Relaxed crystal structures

TaMoAs (P4/nmm), relaxed in r2SCAN+rVV10:
{"group": "P4/nmm", "origin": 2, "cell": {"a": 3.314, "c": 9.166}, "sites": [["Mo", "2c", 0.25, 0.25, 0.078], ["Ta", "2c", 0.25, 0.25, 0.7418], ["As", "2c", 0.25, 0.25, 0.3831]]}

BaTa6Re4As4 (P4/mmm), relaxed in r2SCAN+rVV10:
{"group": "P4/mmm", "cell": {"a": 4.643, "c": 13.371}, "sites": [["Ba", "1a", 0, 0, 0], ["As", "4i", 0, 0.5, 0.1748], ["Ta", "2g", 0, 0, 0.2738], ["Ta", "2h", 0.5, 0.5, 0.2701], ["Re", "4i", 0, 0.5, 0.3857], ["Ta", "1b", 0, 0, 0.5], ["Ta", "1d", 0.5, 0.5, 0.5]]}

BaTa10W12As4 (P4/mmm), relaxed in r2SCAN+rVV10:
{"group": "P4/mmm", "cell": {"a": 4.603, "c": 23.15}, "sites": [["Ba", "1a", 0, 0, 0], ["As", "4i", 0, 0.5, 0.1022], ["Ta", "2g", 0, 0, 0.1605], ["Ta", "2h", 0.5, 0.5, 0.1584], ["W", "4i", 0, 0.5, 0.2265], ["Ta", "2g", 0, 0, 0.2948], ["Ta", "2h", 0.5, 0.5, 0.2945], ["W", "4i", 0, 0.5, 0.365], ["W", "2g", 0, 0, 0.4302], ["W", "2h", 0.5, 0.5, 0.4301], ["Ta", "2e", 0, 0.5, 0.5]]}

BaTa16Re6As4 (P4/mmm), relaxed in r2SCAN+rVV10:
{"group": "P4/mmm", "cell": {"a": 4.595, "c": 23.439}, "sites": [["Ba", "1a", 0, 0, 0], ["As", "4i", 0, 0.5, 0.1017], ["Ta", "2g", 0, 0, 0.1578], ["Ta", "2h", 0.5, 0.5, 0.1548], ["Ta", "4i", 0, 0.5, 0.2282], ["Re", "2g", 0, 0, 0.2944], ["Re", "2h", 0.5, 0.5, 0.294], ["Ta", "4i", 0, 0.5, 0.3605], ["Ta", "2g", 0, 0, 0.4339], ["Ta", "2h", 0.5, 0.5, 0.4338], ["Re", "2e", 0, 0.5, 0.5]]}

BaTa16Re6Sb4 (P4/mmm), relaxed in r2SCAN+rVV10:
{"group": "P4/mmm", "cell": {"a": 4.588, "c": 24.965}, "sites": [["Ba", "1a", 0, 0, 0], ["Sb", "4i", 0, 0.5, 0.1074], ["Ta", "2g", 0, 0, 0.1777], ["Ta", "2h", 0.5, 0.5, 0.1784], ["Ta", "4i", 0, 0.5, 0.2444], ["Re", "2g", 0, 0, 0.3072], ["Re", "2h", 0.5, 0.5, 0.3071], ["Ta", "4i", 0, 0.5, 0.369], ["Ta", "2g", 0, 0, 0.4379], ["Ta", "2h", 0.5, 0.5, 0.4378], ["Re", "2e", 0, 0.5, 0.5]]}

RaTa18Mo16As4 (P4/mmm), relaxed in r2SCAN+rVV10:
{"group": "P4/mmm", "cell": {"a": 4.592, "c": 32.985}, "sites": [["Ra", "1a", 0, 0, 0], ["As", "4i", 0, 0.5, 0.0758], ["Ta", "2g", 0, 0, 0.1173], ["Ta", "2h", 0.5, 0.5, 0.116], ["Mo", "4i", 0, 0.5, 0.1626], ["Ta", "2g", 0, 0, 0.2115], ["Ta", "2h", 0.5, 0.5, 0.2113], ["Mo", "4i", 0, 0.5, 0.259], ["Ta", "2g", 0, 0, 0.3076], ["Ta", "2h", 0.5, 0.5, 0.3075], ["Mo", "4i", 0, 0.5, 0.3558], ["Ta", "2g", 0, 0, 0.4037], ["Ta", "2h", 0.5, 0.5, 0.4037], ["Mo", "4i", 0, 0.5, 0.452], ["Ta", "1b", 0, 0, 0.5], ["Ta", "1d", 0.5, 0.5, 0.5]]}

SrTa18Mo16As4 (P4/mmm), no spin, relaxed in r2SCAN+rVV10:
{"group": "P4/mmm", "cell": {"a": 4.588, "c": 32.414}, "sites": [["Sr", "1a", 0, 0, 0], ["As", "4i", 0, 0.5, 0.0677], ["Ta", "2g", 0, 0, 0.1103], ["Ta", "2h", 0.5, 0.5, 0.1091], ["Mo", "4i", 0, 0.5, 0.1565], ["Ta", "2g", 0, 0, 0.2062], ["Ta", "2h", 0.5, 0.5, 0.206], ["Mo", "4i", 0, 0.5, 0.2546], ["Ta", "2g", 0, 0, 0.3041], ["Ta", "2h", 0.5, 0.5, 0.304], ["Mo", "4i", 0, 0.5, 0.3531], ["Ta", "2g", 0, 0, 0.402], ["Ta", "2h", 0.5, 0.5, 0.402], ["Mo", "4i", 0, 0.5, 0.4512], ["Ta", "1b", 0, 0, 0.5], ["Ta", "1d", 0.5, 0.5, 0.5]]}

BaTa24Re10Ge4 (P4/mmm), relaxed in r2SCAN+rVV10:
{"group": "P4/mmm", "cell": {"a": 4.573, "c": 33.358}, "sites": [["Ba", "1a", 0, 0, 0], ["Ge", "4i", 0, 0.5, 0.0743], ["Ta", "2g", 0, 0, 0.114], ["Ta", "2h", 0.5, 0.5, 0.1126], ["Ta", "4i", 0, 0.5, 0.163], ["Re", "2g", 0, 0, 0.2099], ["Re", "2h", 0.5, 0.5, 0.2099], ["Ta", "4i", 0, 0.5, 0.2562], ["Ta", "2g", 0, 0, 0.3081], ["Ta", "2h", 0.5, 0.5, 0.3082], ["Re", "4i", 0, 0.5, 0.3548], ["Ta", "2g", 0, 0, 0.4013], ["Ta", "2h", 0.5, 0.5, 0.4014], ["Ta", "4i", 0, 0.5, 0.4534], ["Re", "1b", 0, 0, 0.5], ["Re", "1d", 0.5, 0.5, 0.5]]}

BaTa26W20As4 (P4/mmm), relaxed in r2SCAN+rVV10:
{"group": "P4/mmm", "cell": {"a": 4.603, "c": 42.39}, "sites": [["Ba", "1a", 0, 0, 0], ["As", "4i", 0, 0.5, 0.0564], ["Ta", "2g", 0, 0, 0.0866], ["Ta", "2h", 0.5, 0.5, 0.0852], ["Ta", "4i", 0, 0.5, 0.1255], ["W", "2g", 0, 0, 0.1617], ["W", "2h", 0.5, 0.5, 0.1618], ["Ta", "4i", 0, 0.5, 0.2], ["W", "2g", 0, 0, 0.2375], ["W", "2h", 0.5, 0.5, 0.2376], ["Ta", "4i", 0, 0.5, 0.275], ["W", "2g", 0, 0, 0.3126], ["W", "2h", 0.5, 0.5, 0.3127], ["Ta", "4i", 0, 0.5, 0.35], ["W", "2g", 0, 0, 0.3875], ["W", "2h", 0.5, 0.5, 0.3875], ["Ta", "4i", 0, 0.5, 0.425], ["W", "2g", 0, 0, 0.4625], ["W", "2h", 0.5, 0.5, 0.4625], ["Ta", "2e", 0, 0.5, 0.5]]}

BaTa36Re10P4 (P4/mmm), relaxed in r2SCAN+rVV10:
{"group": "P4/mmm", "cell": {"a": 4.574, "c": 42.859}, "sites": [["Ba", "1a", 0, 0, 0], ["P", "4i", 0, 0.5, 0.0553], ["Ta", "2g", 0, 0, 0.0811], ["Ta", "2h", 0.5, 0.5, 0.0791], ["Ta", "4i", 0, 0.5, 0.12], ["Ta", "2g", 0, 0, 0.1578], ["Ta", "2h", 0.5, 0.5, 0.1581], ["Ta", "4i", 0, 0.5, 0.1971], ["Ta", "2g", 0, 0, 0.2375], ["Ta", "2h", 0.5, 0.5, 0.2376], ["Re", "4i", 0, 0.5, 0.2741], ["Ta", "2g", 0, 0, 0.3101], ["Ta", "2h", 0.5, 0.5, 0.3102], ["Ta", "4i", 0, 0.5, 0.3507], ["Re", "2g", 0, 0, 0.3869], ["Re", "2h", 0.5, 0.5, 0.3869], ["Ta", "4i", 0, 0.5, 0.4232], ["Ta", "2g", 0, 0, 0.4637], ["Ta", "2h", 0.5, 0.5, 0.4637], ["Re", "2e", 0, 0.5, 0.5]]}

BaTa18Mo16As4 (P4/mmm), relaxed in r2SCAN+rVV10:
{"group": "P4/mmm", "cell": {"a": 4.584, "c": 32.856}, "sites": [["Ba", "1a", 0, 0, 0], ["Ta", "1b", 0, 0, 0.5], ["Ta", "1d", 0.5, 0.5, 0.5], ["Ta", "2g", 0, 0, 0.1119], ["Ta", "2g", 0, 0, 0.4036], ["Ta", "2h", 0.5, 0.5, 0.1102], ["Ta", "2h", 0.5, 0.5, 0.4037], ["Ta", "4i", 0, 0.5, 0.1629], ["Ta", "4i", 0, 0.5, 0.2583], ["Mo", "2g", 0, 0, 0.2095], ["Mo", "2g", 0, 0, 0.3082], ["Mo", "2h", 0.5, 0.5, 0.2095], ["Mo", "2h", 0.5, 0.5, 0.3083], ["Mo", "4i", 0, 0.5, 0.3534], ["Mo", "4i", 0, 0.5, 0.4511], ["As", "4i", 0, 0.5, 0.0728]]}
